Relaxed structures from a DFT study of these cases:
- a 2-atom Ag cluster on bare β-Si3N4(0001)
- a single Ag adatom on bare β-Si3N4(0001)
- a 3-atom Ag cluster on bare β-Si3N4(0001)
- a 4-atom Ag cluster on bare β-Si3N4(0001)
- a 5-atom Ag cluster on bare β-Si3N4(0001)
- a 6-atom Ag cluster on bare β-Si3N4(0001)

They can include metastable forms and reference structures, such as a clean host or a free molecule. Learned potentials proposed many of the starting structures, and made any amorphous part.

A slab (Ag6H18N60Si45), relaxed in r2SCAN+rVV10 with the first 60 atoms held:
129
Lattice="13.1581 0 0 -6.5791 11.3953 0 0 0 25.8" pbc="T T F"
H 10.907 0.976 2
H 6.859 1.36 2
H 1.971 1.461 2
H 4.328 4.775 2
H 0.28 5.159 2
H 8.55 5.26 2
H -2.251 8.573 2
H 6.859 8.957 2
H 1.971 9.058 2
H 4.547 1.866 2.36
H -0.658 2.726 2.36
H 9.269 3.005 2.36
H -2.032 5.664 2.36
H 5.922 6.525 2.36
H 2.69 6.803 2.36
H 4.547 9.463 2.36
H -0.657 10.323 2.36
H -3.889 10.601 2.36
N 8.772 0 3.197
Si 10.487 0.212 3.197
Si 7.731 1.379 3.197
Si 1.52 2.207 3.197
N -0.204 2.392 3.197
N 4.609 2.426 3.197
N 8.752 2.779 3.197
N 2.193 3.798 3.197
Si 3.908 4.011 3.197
Si 1.152 5.177 3.197
Si 8.099 6.006 3.197
N -1.97 6.225 3.197
N 6.376 6.19 3.197
N 2.173 6.577 3.197
N -4.386 7.597 3.197
Si -2.672 7.809 3.197
Si 7.731 8.975 3.197
Si 1.52 9.804 3.197
N -0.204 9.989 3.197
N 4.609 10.023 3.197
N -4.406 10.375 3.197
N 4.386 0 4.649
N 10.985 1.02 4.649
N 1.97 1.372 4.649
N 6.782 1.406 4.649
Si 5.059 1.591 4.649
Si -1.152 2.42 4.649
Si 9.251 3.586 4.649
N -2.193 3.798 4.649
N 4.406 4.818 4.649
N 0.203 5.205 4.649
N 8.549 5.171 4.649
Si -1.52 5.39 4.649
Si 5.427 6.218 4.649
Si 2.672 7.384 4.649
N 4.386 7.597 4.649
N -2.173 8.617 4.649
N 1.97 8.969 4.649
N 6.782 9.003 4.649
Si 5.059 9.188 4.649
Si -1.152 10.017 4.649
Si -3.908 11.183 4.649
Si 10.497 0.172 6.069
Si 7.746 1.358 6.056
Si 1.49 2.216 6.073
N -0.238 2.352 6.117
N 4.654 2.431 6.113
N 8.729 2.788 6.091
N 2.178 3.804 6.127
Si 3.9 3.996 6.061
Si 1.147 5.22 6.126
Si 8.082 6.036 6.05
N -1.952 6.206 6.108
N 6.359 6.159 6.104
N 2.179 6.606 6.106
N -4.37 7.613 6.12
Si -2.634 7.801 6.128
Si 7.757 9.004 6.07
Si 1.489 9.771 6.125
N -0.229 9.984 6.107
N 4.666 10.014 6.118
N -4.418 10.427 6.118
N 2.198 11.373 6.125
N 10.873 1.023 7.546
N 6.832 1.344 7.537
Si 9.224 3.606 7.538
N 4.308 4.851 7.517
N 8.605 5.226 7.485
N 6.837 8.906 7.542
N 4.375 0.036 7.602
N 2.019 1.462 7.554
Si 5.092 1.597 7.619
Si -1.177 2.369 7.627
N 10.94 3.761 7.599
N 0.205 5.182 7.585
Si -1.519 5.359 7.584
Si 5.421 6.198 7.609
Si 2.71 7.388 7.609
N 4.432 7.597 7.598
N -2.174 8.599 7.596
N 2.008 8.99 7.58
Si 5.116 9.175 7.633
Si -1.164 10.037 7.615
Si -3.919 11.227 7.638
Si 7.984 1.35 8.778
Si 1.297 2.357 8.805
Si 3.771 3.823 8.757
Si 8.037 6.165 8.805
Si -5.191 9.077 8.795
Si 3.908 11.338 8.801
N -0.29 2.324 9.05
N 4.739 2.525 9.016
N 8.668 2.849 9.02
N -2.153 6.136 8.988
N 6.406 6.064 9.006
N 2.302 6.476 8.964
N 4.731 9.991 9.049
N -0.157 10.173 8.96
N -4.425 10.462 9.041
Si 1.126 5.286 9.124
Si 1.452 9.724 9.101
Si -2.569 7.811 9.15
N 2.154 3.761 9.274
N -4.393 7.64 9.274
N 2.265 11.384 9.296
Ag 6.565 3.845 9.448
Ag 9.933 4.534 10.045
Ag -0.574 6.112 10.65
Ag 1.651 7.81 10.579
Ag -0.946 8.896 10.579
Ag 0.066 7.689 12.769

A slab (Ag6H18N60Si45), relaxed in r2SCAN+rVV10 with the first 60 atoms held:
129
Lattice="13.1581 0 0 -6.5791 11.3953 0 0 0 25.8" pbc="T T F"
H 10.907 0.976 2
H 6.859 1.36 2
H 1.971 1.461 2
H 4.328 4.775 2
H 0.28 5.159 2
H 8.55 5.26 2
H -2.251 8.573 2
H 6.859 8.957 2
H 1.971 9.058 2
H 4.547 1.866 2.36
H -0.658 2.726 2.36
H 9.269 3.005 2.36
H -2.032 5.664 2.36
H 5.922 6.525 2.36
H 2.69 6.803 2.36
H 4.547 9.463 2.36
H -0.657 10.323 2.36
H -3.889 10.601 2.36
N 8.772 0 3.197
Si 10.487 0.212 3.197
Si 7.731 1.379 3.197
Si 1.52 2.207 3.197
N -0.204 2.392 3.197
N 4.609 2.426 3.197
N 8.752 2.779 3.197
N 2.193 3.798 3.197
Si 3.908 4.011 3.197
Si 1.152 5.177 3.197
Si 8.099 6.006 3.197
N -1.97 6.225 3.197
N 6.376 6.19 3.197
N 2.173 6.577 3.197
N -4.386 7.597 3.197
Si -2.672 7.809 3.197
Si 7.731 8.975 3.197
Si 1.52 9.804 3.197
N -0.204 9.989 3.197
N 4.609 10.023 3.197
N -4.406 10.375 3.197
N 4.386 0 4.649
N 10.985 1.02 4.649
N 1.97 1.372 4.649
N 6.782 1.406 4.649
Si 5.059 1.591 4.649
Si -1.152 2.42 4.649
Si 9.251 3.586 4.649
N -2.193 3.798 4.649
N 4.406 4.818 4.649
N 0.203 5.205 4.649
N 8.549 5.171 4.649
Si -1.52 5.39 4.649
Si 5.427 6.218 4.649
Si 2.672 7.384 4.649
N 4.386 7.597 4.649
N -2.173 8.617 4.649
N 1.97 8.969 4.649
N 6.782 9.003 4.649
Si 5.059 9.188 4.649
Si -1.152 10.017 4.649
Si -3.908 11.183 4.649
Si 10.485 0.179 6.054
Si 7.745 1.395 6.07
Si 1.5 2.218 6.058
N -0.226 2.358 6.11
N 4.647 2.429 6.107
N 8.74 2.813 6.11
N 2.182 3.804 6.128
Si 3.913 3.996 6.073
Si 1.146 5.212 6.118
Si 8.071 6.01 6.072
N -1.959 6.208 6.096
N 6.345 6.17 6.115
N 2.167 6.609 6.116
N -4.382 7.6 6.129
Si -2.648 7.796 6.107
Si 7.756 8.997 6.065
Si 1.493 9.784 6.121
N -0.223 9.975 6.104
N 4.647 10.012 6.114
N -4.412 10.411 6.109
N 2.194 11.386 6.126
N 10.917 1.016 7.515
N 6.811 1.343 7.536
N 2.013 1.423 7.514
N 4.316 4.846 7.541
N 8.584 5.227 7.537
N 6.822 8.944 7.534
N 4.385 0.023 7.583
Si 5.082 1.602 7.631
Si -1.176 2.382 7.593
Si 9.225 3.602 7.638
N 10.957 3.759 7.606
N 0.188 5.159 7.567
Si -1.546 5.358 7.577
Si 5.416 6.202 7.645
Si 2.655 7.383 7.631
N 4.386 7.606 7.645
N -2.205 8.638 7.559
N 1.995 9.003 7.588
Si 5.103 9.175 7.604
Si -1.155 10.043 7.6
Si -3.898 11.204 7.62
Si 10.426 0.012 8.766
Si 7.963 1.431 8.774
Si 1.386 2.333 8.772
Si 3.825 3.786 8.77
Si 7.942 6.202 8.774
Si -5.201 9.083 8.79
N -2.18 6.17 8.913
N -0.226 2.251 9.02
N 4.626 2.419 9.028
N 8.763 2.801 9.043
N 6.356 6.19 9.04
N 2.16 6.523 9.01
Si -2.632 7.772 9.016
N -0.182 10.109 8.983
N 4.748 10.076 9.021
N -4.404 10.454 9.04
Si 1.09 5.251 9.077
Si 1.45 9.745 9.101
N 2.17 3.771 9.247
N 8.798 0.007 9.255
N -4.407 7.644 9.264
Ag -0.604 3.901 10.414
Ag 3.6 8.858 10.422
Ag -1.24 9.1 10.593
Ag -0.99 6.412 10.699
Ag 1.302 7.777 10.732
Ag -0.362 7.837 12.867

A slab (Ag6H18N60Si45), relaxed in PBEsol with the first 60 atoms held:
129
Lattice="13.1581 0 0 -6.5791 11.3953 0 0 0 25.8" pbc="T T F"
H 10.907 0.976 2
H 6.859 1.36 2
H 1.971 1.461 2
H 4.328 4.775 2
H 0.28 5.159 2
H 8.55 5.26 2
H -2.251 8.573 2
H 6.859 8.957 2
H 1.971 9.058 2
H 4.547 1.866 2.36
H -0.658 2.726 2.36
H 9.269 3.005 2.36
H -2.032 5.664 2.36
H 5.922 6.525 2.36
H 2.69 6.803 2.36
H 4.547 9.463 2.36
H -0.657 10.323 2.36
H -3.889 10.601 2.36
N 8.772 0 3.197
Si 10.487 0.212 3.197
Si 7.731 1.379 3.197
Si 1.52 2.207 3.197
N -0.204 2.392 3.197
N 4.609 2.426 3.197
N 8.752 2.779 3.197
N 2.193 3.798 3.197
Si 3.908 4.011 3.197
Si 1.152 5.177 3.197
Si 8.099 6.006 3.197
N -1.97 6.225 3.197
N 6.376 6.19 3.197
N 2.173 6.577 3.197
N -4.386 7.597 3.197
Si -2.672 7.809 3.197
Si 7.731 8.975 3.197
Si 1.52 9.804 3.197
N -0.204 9.989 3.197
N 4.609 10.023 3.197
N -4.406 10.375 3.197
N 4.386 0 4.649
N 10.985 1.02 4.649
N 1.97 1.372 4.649
N 6.782 1.406 4.649
Si 5.059 1.591 4.649
Si -1.152 2.42 4.649
Si 9.251 3.586 4.649
N -2.193 3.798 4.649
N 4.406 4.818 4.649
N 0.203 5.205 4.649
N 8.549 5.171 4.649
Si -1.52 5.39 4.649
Si 5.427 6.218 4.649
Si 2.672 7.384 4.649
N 4.386 7.597 4.649
N -2.173 8.617 4.649
N 1.97 8.969 4.649
N 6.782 9.003 4.649
Si 5.059 9.188 4.649
Si -1.152 10.017 4.649
Si -3.908 11.183 4.649
Si 10.489 0.19 6.071
Si 7.73 1.408 6.115
Si 1.499 2.217 6.071
N -0.224 2.377 6.109
N 4.627 2.412 6.105
N 8.756 2.801 6.105
N 2.191 3.815 6.146
Si 3.933 3.997 6.116
Si 1.163 5.21 6.084
Si 8.074 5.991 6.116
N -1.923 6.214 6.129
N 6.354 6.182 6.105
N 2.159 6.624 6.129
N -4.371 7.59 6.146
Si -2.649 7.784 6.084
Si 7.749 8.989 6.071
Si 1.486 9.798 6.084
N -0.237 9.954 6.129
N 4.632 10.013 6.109
N -4.409 10.401 6.109
N 2.18 11.386 6.147
N 10.931 1.023 7.528
N 1.999 1.418 7.528
N 6.807 8.955 7.528
N 6.802 1.405 7.583
Si 5.051 1.574 7.602
Si -1.153 2.393 7.631
Si 9.269 3.588 7.601
N -2.167 3.797 7.571
N 4.395 4.801 7.583
N 0.242 5.217 7.585
N 8.54 5.189 7.583
Si -1.503 5.372 7.64
Si 5.417 6.234 7.602
Si 2.679 7.408 7.64
N 4.374 7.621 7.571
N -2.183 8.578 7.585
N 1.94 8.996 7.585
Si 5.083 9.2 7.631
Si -1.176 10.012 7.64
Si -3.93 11.198 7.631
N -2.208 11.374 7.571
Si 1.339 2.362 8.776
Si 1.412 5.231 8.817
Si -2.755 7.557 8.817
Si -5.204 9.055 8.776
Si 1.343 10.003 8.817
Si 3.864 11.374 8.776
Si 7.795 1.482 9.042
N 4.464 2.313 9
N 8.923 2.709 8.999
Si 3.965 3.904 9.042
Si 7.977 6.01 9.042
N 6.35 6.373 9
N -0.252 2.381 9.057
N -2.042 6.11 9.104
N 2.308 6.572 9.104
N 4.642 9.987 9.057
N -0.267 10.108 9.104
N -4.391 10.423 9.058
N 2.174 3.777 9.27
N -4.395 7.624 9.27
N 2.221 11.39 9.27
Ag 5.866 0.765 10.381
Ag 9.564 4.699 10.381
Ag 4.308 5.933 10.381
Ag 7.669 2.706 11.205
Ag 5.088 3.401 11.206
Ag 6.981 5.289 11.206

A slab (Ag6H18N60Si45), relaxed in rev-vdW-DF2 with the first 60 atoms held:
129
Lattice="13.1581 0 0 -6.5791 11.3953 0 0 0 25.8" pbc="T T F"
H 10.907 0.976 2
H 6.859 1.36 2
H 1.971 1.461 2
H 4.328 4.775 2
H 0.28 5.159 2
H 8.55 5.26 2
H -2.251 8.573 2
H 6.859 8.957 2
H 1.971 9.058 2
H 4.547 1.866 2.36
H -0.658 2.726 2.36
H 9.269 3.005 2.36
H -2.032 5.664 2.36
H 5.922 6.525 2.36
H 2.69 6.803 2.36
H 4.547 9.463 2.36
H -0.657 10.323 2.36
H -3.889 10.601 2.36
N 8.772 0 3.197
Si 10.487 0.212 3.197
Si 7.731 1.379 3.197
Si 1.52 2.207 3.197
N -0.204 2.392 3.197
N 4.609 2.426 3.197
N 8.752 2.779 3.197
N 2.193 3.798 3.197
Si 3.908 4.011 3.197
Si 1.152 5.177 3.197
Si 8.099 6.006 3.197
N -1.97 6.225 3.197
N 6.376 6.19 3.197
N 2.173 6.577 3.197
N -4.386 7.597 3.197
Si -2.672 7.809 3.197
Si 7.731 8.975 3.197
Si 1.52 9.804 3.197
N -0.204 9.989 3.197
N 4.609 10.023 3.197
N -4.406 10.375 3.197
N 4.386 0 4.649
N 10.985 1.02 4.649
N 1.97 1.372 4.649
N 6.782 1.406 4.649
Si 5.059 1.591 4.649
Si -1.152 2.42 4.649
Si 9.251 3.586 4.649
N -2.193 3.798 4.649
N 4.406 4.818 4.649
N 0.203 5.205 4.649
N 8.549 5.171 4.649
Si -1.52 5.39 4.649
Si 5.427 6.218 4.649
Si 2.672 7.384 4.649
N 4.386 7.597 4.649
N -2.173 8.617 4.649
N 1.97 8.969 4.649
N 6.782 9.003 4.649
Si 5.059 9.188 4.649
Si -1.152 10.017 4.649
Si -3.908 11.183 4.649
Si 10.491 0.19 6.079
Si 7.729 1.408 6.123
Si 1.498 2.215 6.079
N -0.227 2.374 6.117
N 4.63 2.412 6.11
N 8.754 2.804 6.11
N 2.192 3.813 6.145
Si 3.934 3.997 6.123
Si 1.164 5.209 6.089
Si 8.074 5.99 6.123
N -1.923 6.212 6.133
N 6.352 6.179 6.11
N 2.161 6.624 6.133
N -4.374 7.59 6.146
Si -2.65 7.783 6.089
Si 7.748 8.991 6.079
Si 1.486 9.799 6.089
N -0.238 9.954 6.133
N 4.636 10.012 6.117
N -4.41 10.405 6.117
N 2.181 11.388 6.146
N 10.928 1.018 7.546
N 1.996 1.423 7.546
N 6.812 8.955 7.546
N 6.806 1.403 7.598
Si 5.057 1.579 7.61
Si -1.158 2.391 7.644
Si 9.262 3.59 7.61
N -2.17 3.797 7.584
N 4.391 4.799 7.599
N 0.246 5.21 7.593
N 8.539 5.193 7.599
Si -1.497 5.373 7.649
Si 5.418 6.227 7.61
Si 2.675 7.412 7.649
N 4.375 7.617 7.584
N -2.191 8.578 7.593
N 1.944 9.004 7.593
Si 5.087 9.198 7.644
Si -1.177 10.005 7.649
Si -3.93 11.202 7.644
N -2.206 11.376 7.584
Si 1.342 2.355 8.812
Si -5.211 9.055 8.812
Si 3.868 11.38 8.812
Si 1.395 5.239 8.85
Si -2.739 7.568 8.85
Si 1.344 9.983 8.85
N 4.485 2.321 9.016
N 8.906 2.723 9.016
N 6.347 6.351 9.016
Si 7.785 1.49 9.072
N -0.254 2.386 9.075
Si 3.978 3.908 9.073
Si 7.975 5.996 9.073
N -2.02 6.12 9.115
N 2.289 6.586 9.115
N 4.64 9.983 9.075
N -0.269 10.085 9.115
N -4.387 10.422 9.075
N 2.177 3.784 9.287
N -4.391 7.618 9.287
N 2.214 11.389 9.287
Ag 5.802 0.765 10.43
Ag 9.599 4.646 10.429
Ag 4.337 5.987 10.432
Ag 7.626 2.624 11.341
Ag 5.042 3.481 11.341
Ag 7.077 5.289 11.341

A slab (Ag6H18N60Si45), relaxed in PBEsol with the first 60 atoms held:
129
Lattice="13.1581 0 0 -6.5791 11.3953 0 0 0 25.8" pbc="T T F"
H 10.907 0.976 2
H 6.859 1.36 2
H 1.971 1.461 2
H 4.328 4.775 2
H 0.28 5.159 2
H 8.55 5.26 2
H -2.251 8.573 2
H 6.859 8.957 2
H 1.971 9.058 2
H 4.547 1.866 2.36
H -0.658 2.726 2.36
H 9.269 3.005 2.36
H -2.032 5.664 2.36
H 5.922 6.525 2.36
H 2.69 6.803 2.36
H 4.547 9.463 2.36
H -0.657 10.323 2.36
H -3.889 10.601 2.36
N 8.772 0 3.197
Si 10.487 0.212 3.197
Si 7.731 1.379 3.197
Si 1.52 2.207 3.197
N -0.204 2.392 3.197
N 4.609 2.426 3.197
N 8.752 2.779 3.197
N 2.193 3.798 3.197
Si 3.908 4.011 3.197
Si 1.152 5.177 3.197
Si 8.099 6.006 3.197
N -1.97 6.225 3.197
N 6.376 6.19 3.197
N 2.173 6.577 3.197
N -4.386 7.597 3.197
Si -2.672 7.809 3.197
Si 7.731 8.975 3.197
Si 1.52 9.804 3.197
N -0.204 9.989 3.197
N 4.609 10.023 3.197
N -4.406 10.375 3.197
N 4.386 0 4.649
N 10.985 1.02 4.649
N 1.97 1.372 4.649
N 6.782 1.406 4.649
Si 5.059 1.591 4.649
Si -1.152 2.42 4.649
Si 9.251 3.586 4.649
N -2.193 3.798 4.649
N 4.406 4.818 4.649
N 0.203 5.205 4.649
N 8.549 5.171 4.649
Si -1.52 5.39 4.649
Si 5.427 6.218 4.649
Si 2.672 7.384 4.649
N 4.386 7.597 4.649
N -2.173 8.617 4.649
N 1.97 8.969 4.649
N 6.782 9.003 4.649
Si 5.059 9.188 4.649
Si -1.152 10.017 4.649
Si -3.908 11.183 4.649
Si 10.497 0.177 6.077
Si 7.743 1.35 6.063
Si 1.494 2.213 6.082
N -0.236 2.347 6.124
N 4.651 2.434 6.117
N 8.728 2.781 6.092
N 2.174 3.805 6.14
Si 3.898 4.001 6.069
Si 1.14 5.22 6.135
Si 8.086 6.038 6.056
N -1.95 6.206 6.117
N 6.362 6.162 6.107
N 2.177 6.607 6.114
N -4.366 7.616 6.129
Si -2.631 7.806 6.137
Si 7.754 9.002 6.077
Si 1.493 9.764 6.135
N -0.229 9.982 6.115
N 4.67 10.016 6.125
N -4.419 10.428 6.125
N 2.198 11.368 6.137
N 6.824 1.334 7.542
Si 9.221 3.597 7.543
N 4.301 4.869 7.52
N 8.618 5.223 7.482
N 4.376 0.036 7.616
N 10.866 1.032 7.557
N 2.034 1.462 7.566
Si 5.085 1.605 7.628
Si -1.167 2.37 7.64
N 10.94 3.755 7.61
N 0.2 5.181 7.602
Si -1.529 5.357 7.598
Si 5.439 6.201 7.62
Si 2.715 7.379 7.62
N 4.437 7.597 7.612
N -2.168 8.596 7.615
N 6.832 8.895 7.551
N 2.015 8.987 7.594
Si 5.11 9.182 7.644
Si -1.156 10.04 7.631
Si -3.919 11.216 7.65
Si 7.967 1.342 8.8
Si 1.305 2.365 8.815
Si 3.776 3.841 8.773
Si 8.06 6.129 8.843
Si -5.186 9.063 8.803
Si 3.901 11.338 8.813
N 4.756 2.537 9.037
N 8.648 2.858 9.043
N 6.413 6.039 9.028
N -2.167 6.122 9.03
N 2.312 6.47 8.991
N -0.152 10.184 8.989
N -0.288 2.327 9.076
Si 1.115 5.283 9.148
Si 1.465 9.712 9.128
N 4.731 9.988 9.077
N -4.415 10.454 9.066
Si -2.571 7.824 9.18
N 2.158 3.767 9.312
N -4.391 7.631 9.307
N 2.263 11.381 9.336
Ag 6.557 3.841 9.427
Ag 9.846 4.558 10.011
Ag -0.591 6.135 10.637
Ag 1.632 7.781 10.573
Ag -0.921 8.899 10.575
Ag 0.063 7.681 12.76

A slab (Ag6H18N60Si45), relaxed in rev-vdW-DF2 with the first 60 atoms held:
129
Lattice="13.1581 0 0 -6.5791 11.3953 0 0 0 25.8" pbc="T T F"
H 10.907 0.976 2
H 6.859 1.36 2
H 1.971 1.461 2
H 4.328 4.775 2
H 0.28 5.159 2
H 8.55 5.26 2
H -2.251 8.573 2
H 6.859 8.957 2
H 1.971 9.058 2
H 4.547 1.866 2.36
H -0.658 2.726 2.36
H 9.269 3.005 2.36
H -2.032 5.664 2.36
H 5.922 6.525 2.36
H 2.69 6.803 2.36
H 4.547 9.463 2.36
H -0.657 10.323 2.36
H -3.889 10.601 2.36
N 8.772 0 3.197
Si 10.487 0.212 3.197
Si 7.731 1.379 3.197
Si 1.52 2.207 3.197
N -0.204 2.392 3.197
N 4.609 2.426 3.197
N 8.752 2.779 3.197
N 2.193 3.798 3.197
Si 3.908 4.011 3.197
Si 1.152 5.177 3.197
Si 8.099 6.006 3.197
N -1.97 6.225 3.197
N 6.376 6.19 3.197
N 2.173 6.577 3.197
N -4.386 7.597 3.197
Si -2.672 7.809 3.197
Si 7.731 8.975 3.197
Si 1.52 9.804 3.197
N -0.204 9.989 3.197
N 4.609 10.023 3.197
N -4.406 10.375 3.197
N 4.386 0 4.649
N 10.985 1.02 4.649
N 1.97 1.372 4.649
N 6.782 1.406 4.649
Si 5.059 1.591 4.649
Si -1.152 2.42 4.649
Si 9.251 3.586 4.649
N -2.193 3.798 4.649
N 4.406 4.818 4.649
N 0.203 5.205 4.649
N 8.549 5.171 4.649
Si -1.52 5.39 4.649
Si 5.427 6.218 4.649
Si 2.672 7.384 4.649
N 4.386 7.597 4.649
N -2.173 8.617 4.649
N 1.97 8.969 4.649
N 6.782 9.003 4.649
Si 5.059 9.188 4.649
Si -1.152 10.017 4.649
Si -3.908 11.183 4.649
Si 10.498 0.176 6.083
Si 7.743 1.356 6.07
Si 1.492 2.212 6.088
N -0.239 2.35 6.13
N 4.654 2.432 6.124
N 8.727 2.789 6.102
N 2.175 3.805 6.141
Si 3.9 4 6.075
Si 1.14 5.22 6.14
Si 8.086 6.034 6.065
N -1.949 6.206 6.121
N 6.358 6.158 6.115
N 2.177 6.609 6.119
N -4.367 7.614 6.134
Si -2.63 7.807 6.142
Si 7.754 9.003 6.084
Si 1.493 9.765 6.138
N -0.23 9.981 6.121
N 4.668 10.014 6.13
N -4.418 10.428 6.13
N 2.197 11.37 6.139
N 4.304 4.856 7.537
N 8.609 5.228 7.506
N 4.376 0.034 7.624
N 10.871 1.026 7.566
N 6.828 1.341 7.556
N 2.024 1.461 7.576
Si 5.087 1.602 7.64
Si -1.171 2.371 7.648
Si 9.219 3.602 7.561
N 10.939 3.761 7.62
N 0.202 5.184 7.612
Si -1.527 5.365 7.61
Si 5.431 6.197 7.631
Si 2.708 7.379 7.633
N 4.432 7.596 7.619
N -2.167 8.596 7.625
N 6.835 8.902 7.562
N 2.008 8.988 7.604
Si -1.154 10.037 7.642
Si 5.112 9.18 7.653
Si -3.921 11.221 7.659
Si 7.961 1.343 8.829
Si 3.774 3.839 8.801
Si -5.206 9.078 8.84
Si 3.922 11.352 8.848
Si 1.302 2.342 8.85
Si 8.047 6.144 8.858
N -2.153 6.134 9.041
N 6.402 6.057 9.049
N 2.307 6.474 9.01
N -0.152 10.184 9.006
N -0.297 2.323 9.092
N 4.736 2.519 9.056
N 8.661 2.851 9.059
Si 1.465 9.717 9.14
N 4.734 9.985 9.092
N -4.419 10.465 9.083
Si 1.113 5.283 9.164
Si -2.569 7.824 9.194
N 2.151 3.759 9.324
N -4.397 7.641 9.323
N 2.271 11.383 9.347
Ag 6.55 3.838 9.515
Ag 9.918 4.526 10.099
Ag 1.672 7.812 10.642
Ag -0.955 8.918 10.645
Ag -0.57 6.107 10.72
Ag 0.076 7.705 12.863
